Relaxed surfaces of PbTiO4 (Pca21)

Miller indices refer to the conventional cell with roughly a = 5.7 Å, b = 9.6 Å, c = 5.1 Å. A slab's termination, or an adsorbate's site, needn't be the most stable one. Unless it was free, the lattice is the bulk crystal's, which may come from another functional.

A (121) slab (64 O, 16 Pb and 16 Ti atoms), relaxed in r2SCAN+rVV10 with the first 37 atoms held:
96
Lattice="7.6715 0 0 -0.7829 12.2379 0 0 0 26.4561" pbc="T T F"
O 4.097 7.612 11.117
O 1.649 4.29 11.43
Pb 5.345 2.467 11.548
Ti 6.462 11.666 11.517
Pb 3.232 5.7 11.687
Ti 0.904 8.785 11.659
Pb 1.934 2.228 11.848
O 5.15 10.206 11.776
O 1.361 6.993 11.893
O 5.493 0.404 11.968
Pb -0.18 5.461 11.986
Ti 3.324 11.274 12.009
Ti 5.437 8.392 12.151
O 2.767 0.217 12.54
O 6.978 3.45 12.484
O 2.35 9.623 12.507
O 5.871 6.506 12.842
O 3.763 3.03 12.865
O -0.408 8.857 13.14
O -0.753 11.836 13.316
O 3.38 5.749 13.791
O 1.42 2.189 13.919
O 4.464 8.273 13.871
O 3.757 11.02 14.002
O 0.653 5.233 14.1
O 5.876 1.911 14.413
Pb 1.901 0.087 14.531
Ti 3.018 9.287 14.5
Ti 5.132 6.405 14.642
Pb -0.212 3.32 14.67
O 1.706 7.827 14.759
Pb 5.378 12.086 14.83
O 5.588 4.614 14.876
Pb 4.048 3.081 14.969
Ti -0.121 8.894 14.992
O 1.266 10.263 14.951
Ti 1.993 6.013 15.134
O 6.939 4.474 7.364
O 0.904 7.053 7.887
O 2.513 10.435 7.877
O 4.309 0.642 7.999
O 3.718 3.459 7.976
O -0.233 9.845 8.113
O 5.083 6.711 8.263
Pb 0.997 4.952 8.498
Ti 3.054 1.87 8.569
O 1.566 0.345 8.674
O 1.23 2.768 8.685
Pb 5.366 4.555 8.739
Pb 6.78 7.939 8.683
O 4.733 9.359 8.708
Ti 3.988 11.233 8.694
Pb 3.267 7.866 8.997
Ti 1.072 10.675 8.991
Ti -0.067 1.305 9.206
O 2.785 5.809 9.42
O 5.78 12.019 9.424
O 6.235 2.573 9.562
O 7.166 5.54 9.913
O 1.63 8.903 9.902
O 2.971 11.269 10.209
O 3.431 1.955 10.361
O 6.807 8.163 10.817
O 4.83 4.548 10.859
O 0.186 10.683 10.899
O 0.307 1.194 11.02
O 3.518 1.046 15.463
O 6.634 7.198 15.522
O 6.243 10.026 15.6
O 2.458 4.137 15.832
O 0.33 0.588 15.877
O 3.854 6.533 16.084
O 3.527 9.463 16.258
O 0.071 3.302 16.71
O 1.043 5.909 16.863
O 4.87 12.073 16.945
O 4.901 2.833 17.121
O 0.375 8.611 17.148
Ti 7.141 6.855 17.281
Pb 3.962 0.98 17.583
Pb 5.344 9.969 17.676
O 1.646 11.743 17.684
Ti 1.816 4.084 17.776
O 6.005 5.462 17.845
Ti 4.081 6.532 17.927
Pb 2.091 9.564 17.88
Pb 0.496 0.6 18.012
O 2.145 2.162 18.103
Ti 6.593 3.548 18.086
O 5.617 7.863 18.06
O 3.249 4.938 18.448
O 2.863 7.64 18.51
O 6.934 10.907 18.686
O 6.685 1.849 18.849
O 3.687 10.377 18.946
O 0.429 4.205 18.961

A (100) slab (32 O, 8 Pb and 8 Ti atoms), relaxed in r2SCAN+rVV10:
48
Lattice="5.1403 0 0 0 9.5671 0 0 0 25.2537" pbc="T T F"
O 2.614 9.538 7.252
O 5.052 6.922 7.415
O 4.776 2.546 7.601
O 2.758 4.824 7.69
Ti 1.242 5.877 8.149
Pb 1.244 1.261 8.158
Pb 3.758 8.223 8.535
Ti 3.833 3.699 8.712
O 0.33 4.726 9.18
O 2.037 7.118 9.196
O 2.325 2.638 9.291
O 0.114 9.497 9.304
O 2.689 9.544 10.159
O 4.85 2.642 10.292
O 4.546 7.134 10.442
O 2.963 4.687 10.513
Ti 1.258 3.696 10.784
Pb 1.164 8.286 10.967
Pb 3.703 1.326 11.454
Ti 3.844 5.87 11.639
O 0.413 4.887 11.931
O 1.917 2.443 11.974
O 2.288 6.93 12.126
O 0.115 0.059 12.214
O 2.685 0.059 13.04
O 4.858 6.93 13.128
O 4.487 2.443 13.28
O 2.983 4.887 13.322
Ti 1.274 5.87 13.614
Pb 1.133 1.326 13.8
Pb 3.734 8.286 14.287
Ti 3.828 3.696 14.469
O 0.393 4.687 14.741
O 1.976 7.134 14.812
O 2.28 2.642 14.962
O 0.119 9.544 15.094
O 2.684 9.497 15.95
O 4.896 2.638 15.963
O 2.9 4.726 16.073
O 4.607 7.118 16.058
Ti 1.263 3.699 16.542
Pb 1.188 8.223 16.719
Pb 3.814 1.261 17.096
Ti 3.812 5.877 17.105
O 0.188 4.824 17.564
O 2.206 2.546 17.653
O 2.482 6.922 17.839
O 0.044 9.538 18.001

A (120) slab (48 O, 12 Pb and 12 Ti atoms), relaxed in r2SCAN+rVV10:
72
Lattice="5.1403 0 0 0 14.8743 0 0 0 24.8201" pbc="T T F"
O 2.035 10.83 7.271
O 0.179 6.921 7.47
O 0.307 14.58 7.615
O 2.338 3.233 7.824
O 2.731 7.848 8.029
Pb 3.617 9.806 7.995
O 4.539 11.946 8.125
Pb 3.755 5.899 8.245
O 4.797 4.008 8.32
O 3.007 0.644 8.354
Ti 4.02 13.735 8.361
Ti 3.719 2.398 8.649
Ti 1.299 0.153 9.123
O 0.186 9.435 9.067
O 2.241 13.285 9.071
O 0.429 1.858 9.234
O 1.975 5.435 9.222
Pb 1.196 11.449 9.212
Ti 1.259 3.642 9.295
Pb 1.117 7.528 9.367
O 2.712 10.106 9.944
O 4.84 14.046 9.952
O 2.96 2.91 10.209
O 4.542 6.514 10.189
O 1.954 0.321 11.039
O 0.194 11.531 11.099
O 0.422 3.913 11.164
O 2.225 7.629 11.24
Pb 3.744 10.298 11.794
O 2.765 12.297 11.811
Pb 3.675 14.206 11.757
Ti 3.923 3.196 11.929
O 4.83 8.491 11.926
O 4.5 1.425 11.961
O 2.981 5.041 12.036
Ti 3.865 6.728 11.955
O 0.411 6.247 12.785
O 2.26 2.797 12.894
Ti 1.294 4.56 12.865
Ti 1.353 8.092 12.891
O 1.93 9.863 12.859
Pb 1.174 0.99 13.026
O 0.195 13.865 13.009
Pb 1.105 11.956 13.063
O 4.795 3.659 13.58
O 2.992 7.375 13.656
O 2.764 14.631 13.722
O 4.524 10.967 13.781
O 1.972 4.774 14.632
O 0.39 8.378 14.611
O 0.142 1.182 14.876
O 2.27 12.116 14.868
Pb 3.688 3.76 15.453
Ti 3.829 7.646 15.525
O 4.545 5.853 15.598
O 2.999 9.43 15.586
Pb 3.766 14.713 15.608
Ti 3.87 11.135 15.697
O 4.812 12.878 15.749
O 2.756 1.853 15.753
Ti 1.149 8.89 16.171
O 2.227 7.28 16.501
O 0.437 10.644 16.466
Ti 1.45 12.427 16.459
Pb 1.185 5.389 16.575
O 1.969 14.216 16.695
Pb 1.047 1.482 16.825
O 0.161 3.44 16.791
O 4.909 8.055 16.996
O 2.877 11.583 17.205
O 2.749 4.367 17.35
O 4.606 0.458 17.549

A (110) slab (48 O, 12 Pb and 12 Ti atoms), relaxed in r2SCAN+rVV10:
72
Lattice="5.1403 0 0 0 11.1336 0 0 0 28.5342" pbc="T T F"
O 0.228 3.678 7.056
O 4.657 6.322 7.301
O 4.731 0.489 7.486
O 0.251 8.952 7.83
Pb 1.038 2.048 7.907
Ti 4.019 7.751 8.154
Pb 1.101 5.287 8.258
O 2.573 3.718 8.441
O 2.202 7.089 8.574
O 2.953 9.493 8.722
Ti 4.034 11.048 9
O 2.388 1.002 9.057
Ti 1.293 8.795 9.33
O 4.96 1.698 9.797
O 4.838 7.523 9.778
O 0.459 10.41 10.007
O 0.162 4.671 10.079
Pb 3.647 3.356 10.25
Ti 1.356 0.799 10.942
O 2.706 5.252 10.938
O 1.949 8.282 11.165
O 3.018 11.127 11.219
O 1.94 2.583 11.277
Pb 3.659 7.07 11.491
Pb 1.119 4.492 12.139
O 4.473 3.316 12.382
O 4.48 8.999 12.406
O 0.411 0.516 12.503
O 0.17 6.334 12.583
Ti 3.832 10.686 12.851
Pb 1.158 8.245 13.27
O 2.715 6.797 13.452
O 2.962 1.264 13.75
O 2.231 10.02 13.716
O 2.225 3.989 13.901
Ti 3.816 2.893 14.08
Ti 1.246 0.537 14.454
O 4.795 10.574 14.634
O 0.392 2.166 14.784
O 4.802 4.543 14.818
O 0.145 7.766 15.083
Pb 3.728 6.318 15.264
Ti 1.262 3.877 15.684
O 2.981 2.914 16.031
O 2.74 8.229 15.951
O 1.91 5.565 16.128
O 1.903 0.114 16.152
Pb 3.689 10.071 16.395
Pb 1.089 7.493 17.043
O 4.511 0.846 17.257
O 0.448 3.436 17.316
O 4.519 6.282 17.369
Ti 3.926 2.631 17.593
O 0.136 9.312 17.596
Pb 1.077 0.074 18.284
O 3.03 4.153 18.527
O 2.732 9.892 18.455
O 2.389 1.732 18.737
O 2.268 7.04 18.757
Ti 3.863 5.768 19.204
O 4.958 2.427 19.478
Ti 1.464 3.515 19.534
O 0.383 5.07 19.812
O 4.773 7.474 19.96
O 0.003 10.845 20.093
Pb 3.671 9.276 20.276
Ti 1.449 6.812 20.38
Pb 3.608 1.382 20.628
O 2.821 5.611 20.704
O 2.161 2.941 21.048
O 2.087 8.242 21.234
O 2.798 10.885 21.478

A (010) slab (32 O, 8 Pb and 8 Ti atoms), relaxed in r2SCAN+rVV10:
48
Lattice="5.1403 0 0 0 5.6946 0 0 0 33.6298" pbc="T T F"
O 0.406 3.781 7.335
O 2.976 4.761 7.335
Ti 4.081 3.633 8.346
Ti 1.511 4.909 8.346
O 1.962 0.752 9.465
O 4.532 2.095 9.465
O 2.29 3.679 9.452
O 4.86 4.863 9.452
Pb 3.662 0.38 10.712
Pb 1.092 2.467 10.712
O 0.123 0.965 11.979
O 2.693 1.883 11.979
O 0.166 3.804 12.092
O 2.736 4.738 12.092
Pb 3.712 3.161 13.341
Pb 1.142 5.381 13.341
O 1.924 3.582 14.487
O 4.494 4.96 14.487
O 2.234 0.9 14.687
O 4.804 1.947 14.687
Ti 3.82 0.482 15.734
Ti 1.25 2.365 15.734
O 0.392 0.698 16.713
O 2.962 2.149 16.713
O 0.392 3.545 16.917
O 2.962 4.997 16.917
Ti 3.82 3.329 17.896
Ti 1.25 5.213 17.896
O 2.234 3.747 18.943
O 4.804 4.795 18.943
O 1.924 0.735 19.143
O 4.494 2.112 19.143
Pb 3.712 0.314 20.289
Pb 1.142 2.534 20.289
O 0.166 0.957 21.538
O 2.736 1.891 21.538
O 0.123 3.812 21.651
O 2.693 4.73 21.651
Pb 3.662 3.228 22.918
Pb 1.092 5.314 22.918
O 2.29 0.832 24.178
O 4.86 2.016 24.178
O 1.962 3.6 24.165
O 4.532 4.942 24.165
Ti 4.081 0.786 25.284
Ti 1.511 2.062 25.284
O 0.406 0.934 26.295
O 2.976 1.914 26.295

A (100) slab (48 O, 12 Pb and 12 Ti atoms), relaxed in r2SCAN+rVV10 with the first 34 atoms held:
72
Lattice="5.1403 0 0 0 9.5671 0 0 0 30.9483" pbc="T T F"
Ti 3.855 5.865 11.673
O 1.944 2.447 11.944
O 0.42 4.886 11.901
O 2.268 6.91 12.109
O 0.163 0.045 12.209
O 2.733 0.045 13.045
O 4.838 6.91 13.145
O 4.514 2.447 13.31
O 2.99 4.886 13.353
Ti 1.284 5.865 13.581
Pb 1.169 1.307 13.765
Pb 3.739 8.26 14.336
Ti 3.855 3.702 14.52
O 0.42 4.681 14.748
O 1.944 7.12 14.791
O 2.268 2.657 14.956
O 0.163 9.522 15.056
O 2.733 9.522 15.892
O 4.838 2.657 15.992
O 2.99 4.681 16.2
O 4.514 7.12 16.157
Ti 1.284 3.702 16.428
Pb 1.169 8.26 16.612
Pb 3.739 1.307 17.184
Ti 3.855 5.865 17.367
O 1.944 2.447 17.638
O 0.42 4.886 17.596
O 2.268 6.91 17.804
O 0.163 0.045 17.904
O 2.733 0.045 18.739
O 4.838 6.91 18.839
O 4.514 2.447 19.005
O 2.99 4.886 19.047
Ti 1.284 5.865 19.276
O 2.629 9.532 7.245
O 5.062 6.923 7.407
O 4.787 2.543 7.594
O 2.776 4.825 7.681
Pb 1.257 1.259 8.139
Ti 1.254 5.872 8.129
Pb 3.771 8.217 8.535
Ti 3.845 3.696 8.709
O 0.347 4.723 9.164
O 2.048 7.111 9.182
O 2.33 2.643 9.269
O 0.138 9.486 9.289
O 2.717 9.542 10.156
O 4.861 2.634 10.285
O 2.983 4.683 10.516
O 4.546 7.132 10.458
Ti 1.28 3.695 10.758
Pb 1.182 8.279 10.936
Pb 3.737 1.315 11.468
Pb 1.167 1.315 19.48
Pb 3.752 8.279 20.013
Ti 3.85 3.695 20.191
O 0.413 4.683 20.432
O 1.976 7.132 20.491
O 2.291 2.634 20.663
O 0.147 9.542 20.792
O 4.9 2.643 21.68
O 2.708 9.486 21.659
O 2.917 4.723 21.785
O 4.618 7.111 21.766
Ti 1.275 3.696 22.239
Pb 1.201 8.217 22.413
Pb 3.827 1.259 22.809
Ti 3.824 5.872 22.819
O 0.206 4.825 23.268
O 2.217 2.543 23.354
O 2.492 6.923 23.542
O 0.058 9.532 23.703

A (121) slab (96 O, 24 Pb and 24 Ti atoms), relaxed in r2SCAN+rVV10 with the first 50 atoms held:
144
Lattice="7.6715 0 0 -0.7829 12.2379 0 0 0 32.422" pbc="T T F"
O -0.408 8.857 13.14
O -0.753 11.836 13.316
O 3.38 5.749 13.791
O 1.42 2.189 13.919
O 4.464 8.273 13.871
O 3.757 11.02 14.002
O 0.653 5.233 14.1
O 5.876 1.911 14.413
Pb 1.901 0.087 14.531
Ti 3.018 9.287 14.5
Ti 5.132 6.405 14.642
Pb -0.212 3.32 14.67
O 1.706 7.827 14.759
Pb 5.378 12.086 14.83
O 5.588 4.614 14.876
Pb 4.048 3.081 14.969
Ti -0.121 8.894 14.992
O 1.266 10.263 14.951
Ti 1.993 6.013 15.134
O 3.534 1.07 15.467
O 6.578 7.243 15.49
O 6.211 10.076 15.523
O 0.319 0.651 15.848
O 2.427 4.126 15.825
O 3.819 6.477 16.123
O 3.475 9.457 16.299
O -0.064 3.369 16.774
O 1.02 5.894 16.854
O 4.865 12.048 16.902
O 0.313 8.64 16.985
O 4.88 2.853 17.083
O 1.649 11.769 17.396
Ti -0.426 6.907 17.483
Pb 5.345 9.946 17.514
Ti 1.687 4.026 17.625
Pb 4.015 0.941 17.653
O 5.933 5.447 17.742
Pb 1.934 9.707 17.813
O 2.144 2.234 17.859
O 5.493 7.883 17.934
Pb 0.603 0.702 17.952
Ti 4.106 6.515 17.975
Ti 6.22 3.634 18.117
O -0.693 10.929 18.45
O 3.133 4.864 18.473
O 2.767 7.696 18.506
O 6.654 1.747 18.808
O 3.763 10.509 18.831
O 0.375 4.098 19.106
O 0.03 7.077 19.282
O 7.048 4.508 7.33
O 1.043 7.061 7.907
O 2.545 10.393 7.905
O 4.356 0.593 8.033
O 3.791 3.414 7.952
O -0.205 9.804 8.127
O 5.14 6.689 8.204
Pb 1.086 4.912 8.509
Ti 3.108 1.838 8.578
O 1.616 0.305 8.681
O 1.29 2.725 8.676
Pb 5.435 4.54 8.673
Pb 6.833 7.888 8.665
O 4.743 9.316 8.715
Ti 4.023 11.193 8.754
Pb 3.237 7.842 8.907
Ti 1.108 10.645 9.006
Ti 0.019 1.268 9.269
O 2.878 5.759 9.37
O 6.311 2.566 9.515
O 5.822 11.975 9.493
O 7.222 5.564 9.869
O 1.662 8.89 9.923
O 2.983 11.246 10.247
O 3.471 1.963 10.369
O 4.903 4.552 10.804
O 6.824 8.134 10.808
O 0.206 10.635 10.913
O 0.389 1.166 11.051
O 4.115 7.583 11.061
O 1.675 4.286 11.334
Pb 5.392 2.489 11.477
Ti 6.431 11.559 11.503
Pb 3.291 5.677 11.644
Ti 0.918 8.79 11.651
O 5.129 10.19 11.772
Pb 2.008 2.277 11.909
O 1.405 6.979 11.88
O 5.501 0.426 11.959
Pb -0.155 5.483 11.956
Ti 5.451 8.34 12.111
Ti 3.327 11.291 12.07
O 7.007 3.468 12.471
O 2.351 9.64 12.542
O 2.78 0.262 12.574
O 5.857 6.484 12.831
O 3.825 3.095 12.851
O 4.156 0.984 19.748
O 5.26 3.505 19.833
O 1.411 9.656 19.882
O 4.557 6.249 19.977
O 1.422 0.478 20.058
O 5.866 9.351 20.419
Ti 5.819 1.605 20.53
Ti 3.82 4.51 20.506
Pb 1.861 7.565 20.455
Pb -0.228 10.791 20.569
O 2.476 3.069 20.76
O 5.595 12.095 20.841
Pb 6.166 7.272 20.867
Ti 0.699 4.202 20.96
O 2.059 5.517 20.951
Pb 4.048 10.541 20.967
Ti 2.735 1.226 21.161
O 3.472 8.503 21.442
O 7.36 2.469 21.458
O 7.021 5.282 21.597
O 2.441 11.607 21.791
O 0.327 8.028 21.864
O 4.593 1.755 22.044
O 4.306 4.697 22.25
O 0.042 10.778 22.633
O 1.791 1.14 22.821
O 5.625 7.292 22.967
O 1.137 3.855 23.099
O 4.859 10.296 23.093
Ti 0.183 2.112 23.178
Pb 3.922 8.443 23.556
Pb 6.111 5.192 23.692
O 2.411 6.962 23.734
Ti 1.78 11.539 23.736
O 6.749 0.689 23.766
Ti 4.836 1.74 23.881
Pb 2.852 4.775 23.882
O 6.371 3.085 24.032
Pb 0.471 8.063 23.999
Ti 6.57 11.026 24.007
O 2.111 9.63 24.07
O 4.002 0.154 24.405
O 3.617 2.848 24.474
O 0.029 6.131 24.688
O 6.661 9.329 24.794
O 0.395 11.673 24.907
O 4.45 5.563 24.957

A (120) slab (80 O, 20 Pb and 20 Ti atoms), relaxed in r2SCAN+rVV10 with the first 48 atoms held:
120
Lattice="5.1403 0 0 0 14.8743 0 0 0 32.1456" pbc="T T F"
O 2.268 2.79 12.789
O 0.42 6.244 12.781
Ti 1.284 4.589 12.937
O 1.944 9.894 12.929
O 0.163 13.88 13.023
Pb 1.169 1.009 13.057
Ti 1.284 8.161 13.111
Pb 1.169 12.022 13.227
O 4.838 3.583 13.456
O 2.733 14.52 13.56
O 2.99 7.355 13.714
O 4.514 10.94 13.807
O 1.944 4.708 14.676
O 0.42 8.293 14.769
O 0.163 1.128 14.923
O 2.268 12.066 15.027
Pb 3.739 3.627 15.256
Ti 3.855 7.488 15.372
Pb 3.739 14.639 15.426
O 2.733 1.768 15.46
Ti 3.855 11.06 15.546
O 4.514 5.754 15.554
O 2.99 9.404 15.702
O 4.838 12.859 15.693
O 0.42 10.605 16.444
O 2.268 7.15 16.452
Ti 1.284 8.949 16.599
O 1.944 14.255 16.591
O 0.163 3.366 16.685
Pb 1.169 5.369 16.72
Ti 1.284 12.521 16.774
Pb 1.169 1.508 16.89
O 4.838 7.943 17.118
O 2.733 4.006 17.223
O 2.99 11.716 17.377
O 4.514 0.426 17.47
O 1.944 9.068 18.338
O 0.42 12.653 18.431
O 0.163 5.489 18.586
O 2.268 1.552 18.69
Pb 3.739 7.987 18.919
Ti 3.855 11.848 19.035
Pb 3.739 4.126 19.089
O 2.733 6.128 19.123
Ti 3.855 0.546 19.209
O 4.514 10.115 19.217
O 4.838 2.345 19.356
O 2.99 13.765 19.365
O 2.022 10.844 7.343
O 0.207 7.027 7.533
O 0.335 14.57 7.567
O 2.346 3.282 7.744
O 2.733 7.888 8.046
Pb 3.636 9.836 8.029
O 4.562 11.947 8.139
Pb 3.775 5.959 8.231
O 3.027 0.659 8.288
O 4.807 4.058 8.26
Ti 4.048 13.749 8.294
Ti 3.709 2.438 8.524
Ti 1.328 0.19 9.1
O 0.444 1.885 9.14
O 2.274 13.308 9.068
O 1.995 5.461 9.213
O 0.157 9.474 9.202
Ti 1.242 3.684 9.273
Pb 1.201 11.492 9.294
Pb 1.158 7.586 9.449
O 4.875 14.056 9.894
O 2.695 10.097 9.973
O 2.967 2.915 10.118
O 4.538 6.553 10.198
O 1.95 0.34 10.988
O 0.414 3.928 11.07
O 0.217 11.579 11.204
O 2.228 7.657 11.321
Pb 3.688 14.183 11.647
Ti 3.922 3.171 11.78
Pb 3.751 10.3 11.784
O 2.764 12.282 11.827
O 4.514 1.407 11.919
Ti 3.83 6.728 11.906
O 4.825 8.502 12.041
O 2.996 5.038 12.057
O 0.425 0.096 20.088
O 2.255 11.506 20.104
O 1.944 3.727 20.227
Ti 1.26 13.281 20.24
O 0.194 7.727 20.319
Ti 1.352 1.963 20.365
Pb 1.181 9.709 20.362
Pb 1.118 5.826 20.499
O 4.799 12.352 20.825
O 2.788 8.43 20.941
O 2.984 1.207 21.075
O 4.52 4.795 21.157
O 1.968 13.456 21.948
O 0.397 2.219 22.027
O 0.125 9.912 22.172
O 2.304 5.953 22.251
Pb 3.728 12.422 22.696
Ti 3.812 1.451 22.873
Pb 3.772 8.517 22.851
O 2.727 10.535 22.944
O 4.566 14.547 22.932
O 3.014 3.249 23.006
Ti 3.898 4.944 23.045
O 4.844 6.701 23.077
Ti 1.139 2.697 23.622
O 2.237 1.076 23.885
O 0.457 4.476 23.857
Ti 1.477 6.26 23.852
Pb 1.204 14.05 23.914
O 1.992 8.062 24.007
Pb 1.066 10.173 24.117
O 0.163 12.121 24.1
O 4.916 1.852 24.402
O 2.905 5.439 24.579
O 2.777 12.982 24.613
O 4.592 9.165 24.803
